Relaxed structures: In0.9375Ga0.0625As0.4375P0.5625/In0.6875Ga0.3125As on InP(001)

Each layer is strained to the substrate's lattice, and an alloy is one quasirandom cell.

A superlattice of the two layers (As34Ga7In41P14), relaxed in r2SCAN:
96
Lattice="8.3226 0 0 0 8.3226 0 0 0 36.086" pbc="T T T"
In 0.002 0.01 0.764
In 0.006 4.149 0.79
In 4.157 4.16 0.824
In 4.163 8.316 0.757
As 2.087 0 2.313
As 6.24 0.008 2.321
P 2.076 4.162 2.289
P 6.249 4.155 2.277
In 2.117 2.128 3.809
In 6.212 2.139 3.83
In 2.079 6.196 3.818
In 6.245 6.185 3.805
P 4.151 2.107 5.325
P 4.167 6.221 5.269
P 8.319 6.218 5.275
As 0.017 2.102 5.35
In 4.178 8.302 6.738
In 0.024 4.237 6.849
In 4.145 4.189 6.792
In 8.307 8.247 6.796
P 6.229 4.179 8.235
P 6.226 8.302 8.245
P 2.102 4.278 8.324
As 2.099 8.209 8.339
In 2.079 2.137 9.715
In 6.243 2.09 9.669
In 6.198 6.228 9.723
Ga 2.134 6.18 9.751
As 0.095 6.193 11.15
P 4.068 6.198 11.136
As 4.174 2.111 11.241
As 8.309 2.126 11.253
In 4.131 8.242 12.634
In 0.019 8.292 12.69
In 4.148 4.232 12.762
In 0.006 4.192 12.851
As 2.097 8.301 14.238
As 6.217 8.278 14.189
P 2.116 4.188 14.297
P 6.201 4.204 14.277
In 2.154 2.097 15.741
In 6.165 2.086 15.7
In 2.102 6.231 15.814
In 6.217 6.237 15.807
As 8.312 2.077 17.184
P 8.319 6.246 17.235
P 4.169 1.982 17.289
P 4.161 6.339 17.32
Ga 4.16 0.005 18.657
In 4.16 4.151 18.665
In 8.321 4.187 18.699
In 0.001 8.297 18.732
As 2.208 0.004 20.166
As 6.114 0.013 20.156
As 6.23 4.149 20.22
As 2.09 4.16 20.228
In 6.189 6.249 21.727
In 2.124 2.076 21.774
In 6.198 2.075 21.776
In 2.138 6.249 21.766
As 8.305 6.257 23.233
As -0.001 2.071 23.287
As 4.161 2.185 23.415
As 4.187 6.145 23.381
In 8.298 4.187 24.827
In 4.183 8.311 24.834
In 8.295 8.302 24.828
Ga 4.181 4.184 24.854
As 2.181 4.26 26.275
As 2.078 8.228 26.338
As 6.238 0.004 26.426
As 6.137 4.162 26.364
In 2.114 2.09 27.749
Ga 2.12 6.241 27.737
Ga 6.209 6.243 27.747
Ga 6.199 2.083 27.759
As 0.005 6.22 29.035
As 8.221 2.103 29.125
As 4.164 6.328 29.162
As 4.254 1.991 29.253
In 8.306 8.298 30.628
In 4.182 4.185 30.678
In 8.3 4.187 30.665
Ga 4.186 8.298 30.663
As 2.173 8.319 32.09
As 6.156 8.295 32.136
As 2.075 4.161 32.194
As 6.246 4.18 32.242
In 2.102 2.056 33.718
In 6.224 2.054 33.731
In 2.095 6.263 33.722
In 6.234 6.262 33.775
As 0.006 2.075 35.273
As 4.159 2.093 35.313
As 0.016 6.246 35.303
As 4.15 6.223 35.319
